Relaxed surfaces of Sc3Ni2Al4 (Cmcm)

Miller indices refer to the conventional cell with roughly a = 15.7 Å, b = 9.1 Å, c = 8.4 Å. A slab's termination, or an adsorbate's site, needn't be the most stable one. Unless it was free, the lattice is the bulk crystal's, which may come from another functional.

A (010) slab with Al6Sc12 beyond the crystal's formula (38 Al, 16 Ni and 36 Sc atoms, net moment 8.3 μB), relaxed in r2SCAN:
90
Lattice="8.2753 0 0 0 15.525 0 0 0 25.5365" pbc="T T F"
Al 6.207 0 7.359
Al 6.207 5.222 7.446
Al 6.207 10.303 7.446
Sc 4.675 2.623 7.571
Sc 7.738 2.623 7.571
Sc 4.675 12.902 7.571
Sc 7.738 12.902 7.571
Sc 4.737 7.762 7.67
Sc 7.676 7.762 7.67
Al 2.069 2.615 8.854
Al 2.069 7.762 8.886
Al 2.069 12.91 8.854
Sc 0.492 0 9.038
Sc 3.646 0 9.038
Sc 0.455 5.217 9.104
Sc 3.682 5.217 9.104
Sc 0.455 10.308 9.104
Sc 3.682 10.308 9.104
Al 6.207 1.33 9.723
Al 6.207 14.195 9.723
Al 6.207 3.979 9.784
Ni 6.207 6.458 9.795
Ni 6.207 9.067 9.795
Al 6.207 11.546 9.784
Ni 4.143 2.633 10.487
Ni 8.27 2.633 10.487
Al 0.038 7.762 10.538
Al 4.099 7.762 10.538
Ni 4.143 12.892 10.487
Ni 8.27 12.892 10.487
Al 2.069 1.334 11.208
Al 2.069 3.942 11.211
Al 2.069 11.583 11.211
Al 2.069 14.191 11.208
Ni 2.069 6.429 11.282
Ni 2.069 9.096 11.282
Sc 4.681 0 12.022
Sc 7.732 0 12.022
Al 6.207 2.558 12.037
Sc 4.617 5.2 12.025
Sc 7.796 5.2 12.025
Al 6.207 7.762 11.998
Sc 4.617 10.325 12.025
Sc 7.796 10.325 12.025
Al 6.207 12.967 12.037
Al 2.069 0 13.538
Sc 0.479 2.562 13.512
Sc 3.658 2.562 13.512
Al 2.069 5.205 13.5
Sc 0.543 7.762 13.514
Sc 3.595 7.762 13.514
Al 2.069 10.32 13.5
Sc 0.479 12.962 13.512
Sc 3.658 12.962 13.512
Ni 6.207 1.334 14.254
Al 6.207 3.821 14.325
Al 6.207 6.429 14.328
Al 6.207 9.096 14.328
Al 6.207 11.704 14.325
Ni 6.207 14.191 14.254
Al 4.176 0 14.999
Al 8.237 0 14.999
Ni 0.005 5.129 15.05
Ni 4.133 5.129 15.05
Ni 0.005 10.396 15.05
Ni 4.133 10.396 15.05
Ni 2.069 1.305 15.741
Ni 2.069 14.22 15.741
Al 2.069 3.783 15.752
Al 2.069 6.433 15.813
Al 2.069 9.092 15.813
Al 2.069 11.742 15.752
Sc 4.593 2.545 16.432
Sc 7.82 2.545 16.432
Sc 4.593 12.98 16.432
Sc 7.82 12.98 16.432
Sc 4.63 7.762 16.499
Sc 7.783 7.762 16.499
Al 6.207 0 16.651
Al 6.207 5.147 16.682
Al 6.207 10.378 16.682
Sc 0.599 0 17.866
Sc 3.538 0 17.866
Sc 0.538 5.14 17.966
Sc 3.6 5.14 17.966
Sc 0.538 10.385 17.966
Sc 3.6 10.385 17.966
Al 2.069 2.54 18.09
Al 2.069 12.985 18.09
Al 2.069 7.762 18.178

A (010) slab with Sc2 beyond the crystal's formula (48 Al, 24 Ni and 38 Sc atoms, net moment 2.6 μB), relaxed in r2SCAN:
110
Lattice="8.2753 0 0 0 15.525 0 0 0 29.9254" pbc="T T F"
Sc 6.208 0 8.202
Al 2.068 0 8.755
Al 2.069 5.167 8.787
Al 2.069 10.358 8.787
Sc 0.451 2.577 8.999
Sc 3.687 2.577 8.999
Sc 0.502 7.762 8.956
Sc 3.636 7.762 8.957
Sc 0.451 12.948 8.999
Sc 3.687 12.948 8.999
Al 6.207 6.467 9.69
Al 6.207 9.058 9.69
Al 6.206 3.879 9.764
Al 6.206 11.646 9.764
Ni 6.206 1.544 9.969
Ni 6.206 13.981 9.969
Al 0.019 0 10.416
Al 4.119 0 10.415
Ni 4.171 5.176 10.502
Ni 8.242 5.176 10.502
Ni 4.171 10.349 10.502
Ni 8.242 10.349 10.502
Ni 2.069 1.341 11.138
Al 2.069 3.833 11.087
Al 2.069 6.437 11.121
Al 2.069 9.088 11.121
Al 2.069 11.692 11.087
Ni 2.069 14.184 11.138
Al 6.206 0 11.946
Sc 4.597 2.58 11.95
Sc 7.816 2.58 11.95
Al 6.207 5.239 12.021
Sc 4.662 7.762 11.983
Sc 7.751 7.762 11.983
Al 6.207 10.286 12.021
Sc 4.597 12.945 11.95
Sc 7.816 12.945 11.95
Sc 0.552 0 13.444
Sc 3.586 0 13.443
Al 2.069 2.562 13.398
Al 2.069 12.963 13.398
Sc 0.474 5.212 13.464
Sc 3.664 5.212 13.464
Al 2.069 7.762 13.483
Sc 0.474 10.313 13.464
Sc 3.664 10.313 13.464
Al 6.206 1.332 14.225
Ni 6.207 6.44 14.222
Ni 6.207 9.085 14.222
Al 6.206 14.193 14.225
Al 6.207 3.955 14.266
Al 6.207 11.57 14.266
Ni 0 2.626 14.963
Ni 4.138 2.626 14.963
Al 0 7.762 14.963
Al 4.138 7.762 14.963
Ni 0 12.899 14.963
Ni 4.138 12.899 14.963
Al 2.069 1.332 15.701
Al 2.069 3.955 15.659
Ni 2.069 6.44 15.703
Ni 2.069 9.085 15.703
Al 2.069 11.57 15.659
Al 2.069 14.193 15.701
Al 6.207 7.762 16.443
Sc 4.69 0 16.482
Sc 7.724 0 16.482
Al 6.207 2.562 16.528
Sc 4.612 5.212 16.461
Sc 7.801 5.212 16.461
Sc 4.612 10.313 16.461
Sc 7.801 10.313 16.461
Al 6.207 12.963 16.528
Al 2.069 5.239 17.904
Sc 0.524 7.762 17.942
Sc 3.614 7.762 17.942
Al 2.069 10.286 17.904
Al 2.069 0 17.98
Sc 0.46 2.58 17.975
Sc 3.678 2.58 17.975
Sc 0.46 12.945 17.975
Sc 3.678 12.945 17.975
Ni 6.206 1.341 18.787
Al 6.206 3.833 18.839
Al 6.207 6.437 18.804
Al 6.207 9.088 18.804
Al 6.206 11.692 18.839
Ni 6.206 14.184 18.787
Ni 0.033 5.176 19.423
Ni 4.105 5.176 19.423
Ni 0.033 10.349 19.423
Ni 4.105 10.349 19.423
Al 4.157 0 19.51
Al 8.256 0 19.51
Ni 2.069 1.544 19.957
Ni 2.069 13.981 19.957
Al 2.069 3.879 20.162
Al 2.069 6.467 20.235
Al 2.069 9.058 20.235
Al 2.069 11.646 20.162
Sc 4.589 2.577 20.927
Sc 7.824 2.577 20.927
Sc 4.589 12.948 20.927
Sc 7.824 12.948 20.927
Sc 4.639 7.762 20.969
Sc 7.774 7.762 20.969
Al 6.207 5.167 21.138
Al 6.207 10.358 21.138
Al 6.207 0 21.17
Sc 2.067 0 21.724

A (010) slab with Al12Sc22 beyond the crystal's formula (76 Al, 32 Ni and 70 Sc atoms, net moment 11.1 μB), relaxed in r2SCAN:
178
Lattice="15.525 0 0 0 16.5507 0 0 0 25.5365" pbc="T T F"
Al 5.222 2.068 7.443
Al 10.304 2.062 7.448
Al 15.521 2.06 7.359
Al 0.116 10.412 7.399
Al 5.218 10.354 7.47
Al 10.212 10.423 7.499
Sc 2.624 0.536 7.573
Sc 12.898 0.525 7.576
Sc 2.621 3.598 7.572
Sc 12.897 3.596 7.58
Sc 2.615 8.819 7.597
Sc 12.884 11.695 7.617
Sc 2.654 11.91 7.592
Sc 7.762 0.595 7.671
Sc 7.771 3.535 7.662
Sc 7.788 8.924 7.721
Sc 7.714 11.884 7.656
Al 2.604 6.215 8.839
Al 12.907 14.433 8.818
Al 7.794 6.216 8.87
Al 12.908 6.176 8.857
Sc 15.41 7.805 8.923
Al 2.614 14.489 8.873
Al 7.757 14.49 8.913
Sc 15.512 4.63 9.03
Sc 10.433 7.847 8.983
Sc 15.509 12.874 9.022
Sc 15.521 16.051 9.04
Sc 5.225 4.6 9.093
Sc 10.315 4.603 9.102
Sc 5.235 7.827 9.099
Sc 5.215 12.87 9.144
Sc 10.307 12.854 9.086
Sc 5.215 16.097 9.108
Sc 10.305 16.091 9.111
Al 1.326 2.065 9.719
Al 14.191 2.063 9.726
Al 1.335 10.342 9.746
Al 14.2 10.304 9.746
Al 3.977 2.072 9.779
Ni 6.456 2.073 9.791
Ni 9.066 2.061 9.792
Al 11.544 2.065 9.788
Al 3.984 10.346 9.802
Ni 6.455 10.343 9.823
Al 11.528 10.346 9.821
Ni 9.059 10.357 9.848
Ni 2.626 0.001 10.484
Ni 2.623 4.141 10.473
Ni 12.894 4.105 10.529
Al 7.766 4.175 10.522
Al 7.8 8.225 10.543
Ni 2.634 8.282 10.477
Ni 2.654 12.414 10.519
Ni 12.902 12.378 10.455
Al 7.76 16.522 10.543
Ni 12.894 16.54 10.471
Ni 12.888 8.288 10.564
Al 7.763 12.453 10.555
Al 1.321 6.222 11.177
Al 3.933 6.213 11.198
Al 11.573 6.213 11.178
Al 14.186 6.205 11.183
Al 1.328 14.468 11.211
Al 3.94 14.49 11.229
Al 11.582 14.471 11.194
Al 14.186 14.464 11.197
Ni 6.426 6.206 11.264
Ni 9.091 6.182 11.28
Ni 6.43 14.488 11.298
Ni 9.091 14.497 11.29
Sc 0.002 0.534 12.02
Sc 5.201 0.483 12.025
Sc 10.322 0.478 12.031
Al 2.555 2.062 12.027
Al 7.767 2.076 11.999
Al 12.963 2.055 12.043
Sc 15.517 3.592 12.006
Sc 5.198 3.66 12.011
Sc 10.334 3.656 12.016
Sc 5.213 8.748 12.021
Sc 0 8.805 11.988
Sc 10.322 8.754 12.007
Al 7.764 10.34 12.019
Sc 5.204 11.937 12.049
Sc 10.312 11.937 12.047
Al 2.559 10.344 12.051
Al 12.97 10.351 12.06
Sc 0.005 11.865 12.053
Sc 2.559 4.614 13.488
Sc 12.976 4.614 13.489
Sc 7.757 4.686 13.484
Al -0.001 6.211 13.517
Al 5.203 6.207 13.485
Al 10.317 6.2 13.476
Sc 7.762 7.746 13.548
Sc 2.55 7.803 13.516
Sc 12.965 7.796 13.53
Sc 2.565 12.891 13.526
Sc 12.954 12.895 13.52
Sc 7.77 12.959 13.53
Al 5.207 14.489 13.51
Al 10.325 14.496 13.493
Al 15.52 14.475 13.537
Sc 7.761 16.017 13.516
Sc 2.561 16.067 13.511
Sc 12.965 16.072 13.505
Ni 1.332 2.063 14.239
Ni 14.196 2.054 14.247
Al 3.822 2.061 14.308
Al 6.434 2.083 14.325
Al 9.101 2.087 14.34
Al 11.706 2.08 14.342
Ni 1.337 10.345 14.272
Al 3.829 10.338 14.339
Ni 14.196 10.368 14.257
Al 6.441 10.329 14.359
Al 9.101 10.346 14.354
Al 11.715 10.337 14.358
Al 0.003 0.029 14.994
Al -0.001 4.098 14.981
Ni 5.108 4.137 15.018
Ni 10.4 8.263 14.972
Al 15.487 8.325 14.993
Ni 10.394 12.445 15.008
Al 15.522 12.376 15.015
Ni 5.137 -0.001 15.052
Ni 10.393 0.01 15.066
Ni 10.385 4.173 15.082
Ni 5.128 8.268 15.059
Ni 5.14 12.41 15.063
Ni 1.307 6.208 15.713
Al 3.779 6.205 15.734
Al 11.76 6.205 15.715
Ni 14.228 6.194 15.688
Ni 1.306 14.478 15.745
Al 11.743 14.486 15.749
Ni 14.222 14.49 15.745
Al 6.427 6.208 15.79
Al 9.087 6.246 15.79
Al 3.786 14.479 15.757
Al 6.437 14.485 15.817
Al 9.096 14.488 15.811
Sc 2.548 0.454 16.429
Sc 12.982 0.46 16.426
Sc 2.547 3.681 16.393
Sc 2.527 8.724 16.437
Sc 12.973 11.947 16.434
Sc 2.538 11.951 16.443
Sc 7.766 0.5 16.497
Sc 7.778 3.676 16.515
Sc 12.98 3.697 16.45
Sc 7.776 11.921 16.507
Al 0.005 2.06 16.623
Sc 7.878 8.745 16.613
Sc 12.854 8.704 16.553
Al 5.148 2.062 16.664
Al 10.381 2.117 16.719
Al 5.158 10.335 16.697
Al 15.493 10.334 16.667
Al 10.38 10.374 16.679
Sc 15.499 7.626 17.816
Sc 5.109 4.641 17.945
Sc 0.049 4.667 17.881
Sc 10.403 4.856 17.92
Sc 5.148 7.731 17.939
Sc 15.517 13.015 17.874
Sc 0 15.956 17.866
Al 13.075 6.127 18.037
Sc 5.141 12.952 17.964
Sc 10.391 12.954 17.957
Sc 5.139 16.015 17.963
Sc 10.39 16.025 17.961
Al 7.646 6.139 18.137
Al 2.544 6.197 18.066
Al 2.541 14.482 18.093
Al 12.984 14.489 18.088
Al 7.766 14.491 18.178

A (010) slab with Sc9 beyond the crystal's formula (36 Al, 18 Ni and 36 Sc atoms, net moment 5.2 μB), relaxed in r2SCAN:
90
Lattice="8.2753 0 0 0 15.525 0 0 0 25.5365" pbc="T T F"
Al 6.207 5.172 7.415
Al 6.207 10.353 7.415
Sc 4.707 2.516 7.584
Sc 7.706 2.516 7.584
Sc 4.743 7.762 7.642
Sc 7.67 7.762 7.642
Sc 4.707 13.009 7.584
Sc 7.706 13.009 7.584
Ni 6.207 0 7.796
Al 2.069 2.589 8.847
Al 2.069 7.762 8.847
Al 2.069 12.936 8.847
Sc 0.45 0 9.078
Sc 3.688 0 9.078
Sc 0.454 5.194 9.075
Sc 3.683 5.194 9.075
Sc 0.454 10.331 9.075
Sc 3.683 10.331 9.075
Al 6.207 1.331 9.772
Al 6.207 3.96 9.777
Ni 6.207 6.449 9.754
Ni 6.207 9.076 9.754
Al 6.207 11.565 9.777
Al 6.207 14.194 9.772
Ni 0.002 2.625 10.508
Ni 4.135 2.625 10.508
Al 0.038 7.762 10.5
Al 4.1 7.762 10.5
Ni 0.002 12.9 10.508
Ni 4.135 12.9 10.508
Al 2.069 1.332 11.23
Al 2.069 3.938 11.2
Al 2.069 11.587 11.2
Al 2.069 14.193 11.23
Ni 2.069 6.425 11.252
Ni 2.069 9.1 11.252
Sc 4.614 5.193 12.003
Sc 7.799 5.193 12.003
Al 6.207 7.762 11.97
Sc 4.614 10.332 12.003
Sc 7.799 10.332 12.003
Sc 4.686 0 12.069
Sc 7.727 0 12.069
Al 6.207 2.56 12.055
Al 6.207 12.965 12.055
Sc 0.476 2.57 13.533
Sc 3.662 2.57 13.533
Al 2.069 5.203 13.482
Sc 0.549 7.762 13.467
Sc 3.589 7.762 13.467
Al 2.069 10.322 13.482
Sc 0.476 12.955 13.533
Sc 3.662 12.955 13.533
Al 2.069 0 13.567
Ni 6.207 1.337 14.285
Al 6.207 3.824 14.336
Al 6.207 6.43 14.306
Al 6.207 9.095 14.306
Al 6.207 11.701 14.336
Ni 6.207 14.188 14.285
Al 4.175 0 15.036
Al 8.238 0 15.036
Ni 4.14 5.137 15.028
Ni 8.273 5.137 15.028
Ni 4.14 10.388 15.028
Ni 8.273 10.388 15.028
Ni 2.069 1.314 15.783
Al 2.069 3.803 15.759
Al 2.069 6.431 15.764
Al 2.069 9.094 15.764
Al 2.069 11.722 15.759
Ni 2.069 14.211 15.783
Sc 4.592 2.568 16.461
Sc 7.821 2.568 16.461
Sc 4.588 7.762 16.458
Sc 7.825 7.762 16.458
Sc 4.592 12.957 16.461
Sc 7.821 12.957 16.461
Al 6.207 0 16.689
Al 6.207 5.173 16.69
Al 6.207 10.352 16.69
Ni 2.069 7.762 17.741
Sc 0.605 0 17.894
Sc 3.533 0 17.894
Sc 0.569 5.247 17.952
Sc 3.568 5.247 17.952
Sc 0.569 10.278 17.952
Sc 3.568 10.278 17.952
Al 2.069 2.591 18.121
Al 2.069 12.934 18.121

A (010) slab with Al4Sc14 beyond the crystal's formula (36 Al, 16 Ni and 38 Sc atoms, net moment 12.7 μB), relaxed in r2SCAN:
90
Lattice="8.2753 0 0 0 15.525 0 0 0 25.5365" pbc="T T F"
Sc 6.207 0 7.008
Al 6.207 5.28 7.49
Al 6.207 10.245 7.49
Sc 4.64 2.737 7.556
Sc 7.773 2.737 7.556
Sc 4.64 12.788 7.556
Sc 7.773 12.788 7.556
Sc 4.722 7.762 7.7
Sc 7.691 7.762 7.7
Sc 0.499 0 8.94
Sc 3.639 0 8.94
Al 2.069 2.65 8.866
Al 2.069 7.762 8.935
Al 2.069 12.875 8.866
Sc 0.459 5.237 9.151
Sc 3.678 5.237 9.151
Sc 0.459 10.288 9.151
Sc 3.678 10.288 9.151
Al 6.207 1.343 9.612
Al 6.207 14.182 9.612
Al 6.207 3.996 9.795
Ni 6.207 6.466 9.844
Ni 6.207 9.059 9.844
Al 6.207 11.529 9.795
Ni 0.003 2.664 10.49
Ni 4.135 2.664 10.49
Ni 0.003 12.861 10.49
Ni 4.135 12.861 10.49
Al 0.04 7.762 10.586
Al 4.098 7.762 10.586
Al 2.069 1.332 11.164
Al 2.069 3.947 11.242
Al 2.069 11.578 11.242
Al 2.069 14.193 11.164
Ni 2.069 6.433 11.318
Ni 2.069 9.092 11.318
Sc 4.672 0 11.95
Sc 7.741 0 11.95
Al 6.207 2.532 11.996
Sc 4.614 5.21 12.049
Sc 7.799 5.21 12.049
Al 6.207 7.762 12.045
Sc 4.614 10.315 12.049
Sc 7.799 10.315 12.049
Al 6.207 12.993 11.996
Al 2.069 0 13.491
Sc 0.477 2.552 13.488
Sc 3.661 2.552 13.488
Al 2.069 5.23 13.541
Al 2.069 10.294 13.541
Sc 0.477 12.973 13.488
Sc 3.661 12.973 13.488
Sc 0.534 7.762 13.587
Sc 3.604 7.762 13.587
Ni 6.207 1.329 14.218
Ni 6.207 14.196 14.218
Al 6.207 3.816 14.295
Al 6.207 11.709 14.295
Al 6.207 6.43 14.372
Al 6.207 9.094 14.372
Al 4.177 0 14.951
Al 8.236 0 14.951
Ni 4.14 5.099 15.047
Ni 8.273 5.099 15.047
Ni 4.14 10.426 15.047
Ni 8.273 10.426 15.047
Ni 2.069 1.296 15.693
Al 2.069 3.766 15.741
Al 2.069 11.759 15.741
Ni 2.069 14.229 15.693
Al 2.069 6.419 15.924
Al 2.069 9.106 15.924
Sc 4.597 2.526 16.385
Sc 7.816 2.526 16.385
Sc 4.597 12.999 16.385
Sc 7.816 12.999 16.385
Al 6.207 0 16.602
Sc 4.636 7.762 16.597
Sc 7.777 7.762 16.597
Al 6.207 5.112 16.671
Al 6.207 10.413 16.671
Sc 0.584 0 17.836
Sc 3.553 0 17.836
Al 2.069 2.483 18.046
Sc 0.503 5.026 17.98
Sc 3.635 5.026 17.98
Sc 0.503 10.499 17.98
Sc 3.635 10.499 17.98
Al 2.069 13.042 18.046
Sc 2.069 7.762 18.528

A (010) slab (48 Al, 24 Ni and 36 Sc atoms, net moment 1.5 μB), relaxed in r2SCAN:
108
Lattice="8.2753 0 0 0 15.525 0 0 0 27.0085" pbc="T T F"
Al 2.069 5.156 7.335
Al 2.069 10.369 7.335
Al 2.069 0 7.39
Sc 0.454 2.56 7.55
Sc 3.683 2.56 7.55
Sc 0.5 7.762 7.505
Sc 3.637 7.762 7.505
Sc 0.454 12.964 7.55
Sc 3.683 12.964 7.55
Al 6.207 6.459 8.227
Al 6.207 9.066 8.227
Al 6.207 3.846 8.3
Al 6.207 11.679 8.3
Ni 6.207 1.465 8.558
Ni 6.207 14.06 8.558
Al 4.14 0 8.968
Al 8.273 0 8.968
Ni 4.172 5.158 9.035
Ni 8.241 5.158 9.035
Ni 4.172 10.367 9.035
Ni 8.241 10.367 9.035
Al 2.069 3.822 9.632
Al 2.069 11.703 9.632
Ni 2.069 1.334 9.722
Al 2.069 6.433 9.665
Al 2.069 9.092 9.665
Ni 2.069 14.191 9.722
Al 6.207 0 10.529
Sc 4.617 2.58 10.473
Sc 7.796 2.58 10.473
Sc 4.662 7.762 10.524
Sc 7.751 7.762 10.524
Sc 4.617 12.945 10.473
Sc 7.796 12.945 10.473
Al 6.207 5.235 10.55
Al 6.207 10.29 10.55
Al 2.069 2.566 11.939
Al 2.069 12.959 11.939
Sc 0.559 0 11.972
Sc 3.579 0 11.972
Sc 0.474 5.208 12.007
Sc 3.664 5.208 12.007
Al 2.069 7.762 12.024
Sc 0.474 10.317 12.007
Sc 3.664 10.317 12.007
Al 6.207 1.33 12.782
Al 6.207 3.956 12.808
Ni 6.207 6.438 12.755
Ni 6.207 9.087 12.755
Al 6.207 11.569 12.808
Al 6.207 14.195 12.782
Ni 0 2.643 13.504
Ni 4.138 2.643 13.504
Al 0 7.762 13.504
Al 4.138 7.762 13.504
Ni 0 12.882 13.504
Ni 4.138 12.882 13.504
Al 2.069 1.33 14.227
Al 2.069 3.956 14.201
Al 2.069 11.569 14.201
Al 2.069 14.195 14.227
Ni 2.069 6.438 14.254
Ni 2.069 9.087 14.254
Sc 4.696 0 15.037
Sc 7.717 0 15.037
Sc 4.612 5.208 15.002
Sc 7.801 5.208 15.002
Al 6.207 7.762 14.984
Sc 4.612 10.317 15.002
Sc 7.801 10.317 15.002
Al 6.207 2.566 15.07
Al 6.207 12.959 15.07
Al 2.069 0 16.48
Sc 0.48 2.58 16.536
Sc 3.658 2.58 16.536
Al 2.069 5.235 16.458
Sc 0.525 7.762 16.484
Sc 3.613 7.762 16.484
Al 2.069 10.29 16.458
Sc 0.48 12.945 16.536
Sc 3.658 12.945 16.536
Ni 6.207 1.334 17.287
Al 6.207 6.433 17.343
Al 6.207 9.092 17.343
Ni 6.207 14.191 17.287
Al 6.207 3.822 17.377
Al 6.207 11.703 17.377
Al 0.002 0 18.041
Al 4.136 0 18.041
Ni 0.034 5.158 17.973
Ni 4.104 5.158 17.973
Ni 0.034 10.367 17.973
Ni 4.104 10.367 17.973
Ni 2.069 1.465 18.451
Ni 2.069 14.06 18.451
Al 2.069 3.846 18.708
Al 2.069 11.679 18.708
Al 2.069 6.459 18.782
Al 2.069 9.066 18.782
Sc 4.592 2.56 19.459
Sc 7.821 2.56 19.459
Sc 4.638 7.762 19.503
Sc 7.775 7.762 19.503
Sc 4.592 12.964 19.459
Sc 7.821 12.964 19.459
Al 6.207 0 19.619
Al 6.207 5.156 19.673
Al 6.207 10.369 19.673

A (010) slab with Al6Sc3 beyond the crystal's formula (50 Al, 22 Ni and 36 Sc atoms, net moment 3.3 μB), relaxed in r2SCAN:
108
Lattice="8.2753 0 0 0 15.525 0 0 0 27.0085" pbc="T T F"
Al 2.069 0.001 7.34
Al 2.069 5.181 7.323
Al 2.069 10.374 7.333
Sc 0.51 2.584 7.476
Sc 3.627 2.584 7.476
Sc 0.499 7.774 7.497
Sc 3.639 7.774 7.497
Sc 0.457 12.965 7.534
Sc 3.681 12.965 7.534
Al 6.207 1.233 8.111
Al 6.207 6.462 8.22
Al 6.207 9.073 8.221
Al 6.207 3.837 8.267
Al 6.207 11.695 8.295
Ni 6.207 14.111 8.544
Ni 4.174 5.16 9.028
Ni 8.239 5.16 9.028
Ni 4.173 10.369 9.032
Ni 8.24 10.369 9.032
Al 0.088 15.497 9.015
Al 4.05 15.497 9.015
Al 2.069 3.84 9.619
Al 2.069 11.7 9.629
Ni 2.069 1.351 9.727
Al 2.069 6.436 9.658
Al 2.069 9.093 9.662
Ni 2.069 14.161 9.738
Al 6.207 0.002 10.531
Sc 4.583 2.584 10.48
Sc 7.83 2.584 10.48
Al 6.207 5.211 10.538
Sc 4.668 7.755 10.52
Sc 7.745 7.755 10.52
Al 6.207 10.295 10.546
Sc 4.616 12.948 10.478
Sc 7.797 12.948 10.478
Al 2.069 2.572 11.947
Al 2.069 12.957 11.945
Sc 0.553 0.004 11.991
Sc 3.585 0.004 11.991
Sc 0.469 5.213 12.007
Sc 3.669 5.213 12.007
Al 2.069 7.762 12.023
Sc 0.475 10.313 12.002
Sc 3.663 10.313 12.002
Al 6.207 1.338 12.762
Al 6.207 3.962 12.804
Ni 6.207 6.442 12.751
Ni 6.207 9.086 12.754
Al 6.207 11.566 12.805
Al 6.207 14.189 12.775
Ni 4.141 2.639 13.487
Ni 8.272 2.639 13.487
Al 0 7.762 13.504
Al 4.138 7.762 13.504
Ni 0.004 12.886 13.521
Ni 4.134 12.886 13.521
Al 2.069 1.336 14.233
Al 2.069 3.959 14.204
Al 2.069 11.563 14.205
Al 2.069 14.187 14.247
Ni 2.069 6.439 14.254
Ni 2.069 9.083 14.258
Sc 4.612 5.212 15.006
Sc 7.801 5.212 15.006
Al 6.207 7.763 14.986
Sc 4.607 10.312 15.002
Sc 7.806 10.312 15.002
Sc 4.69 15.521 15.018
Sc 7.723 15.521 15.018
Al 6.207 2.568 15.063
Al 6.207 12.952 15.061
Al 2.069 -0.002 16.477
Sc 0.478 2.577 16.53
Sc 3.659 2.577 16.53
Al 2.069 5.23 16.463
Sc 0.53 7.77 16.488
Sc 3.608 7.77 16.488
Al 2.069 10.314 16.47
Sc 0.445 12.941 16.529
Sc 3.693 12.941 16.529
Ni 6.207 1.364 17.271
Al 6.207 6.432 17.346
Ni 6.207 14.174 17.281
Al 6.207 3.825 17.38
Al 6.207 9.089 17.35
Al 6.207 11.685 17.389
Al 4.225 0.027 17.994
Al 8.188 0.027 17.994
Ni 0.036 5.156 17.976
Ni 4.102 5.156 17.976
Ni 0.037 10.365 17.98
Ni 4.101 10.365 17.98
Ni 2.069 1.414 18.464
Al 2.069 3.83 18.713
Al 2.069 11.688 18.741
Al 2.069 6.452 18.787
Al 2.069 9.063 18.789
Al 2.069 14.292 18.897
Sc 4.594 2.56 19.475
Sc 7.819 2.56 19.475
Sc 4.636 7.75 19.511
Sc 7.777 7.75 19.511
Sc 4.648 12.941 19.532
Sc 7.765 12.941 19.532
Al 6.207 -0.001 19.668
Al 6.207 5.151 19.676
Al 6.207 10.344 19.685
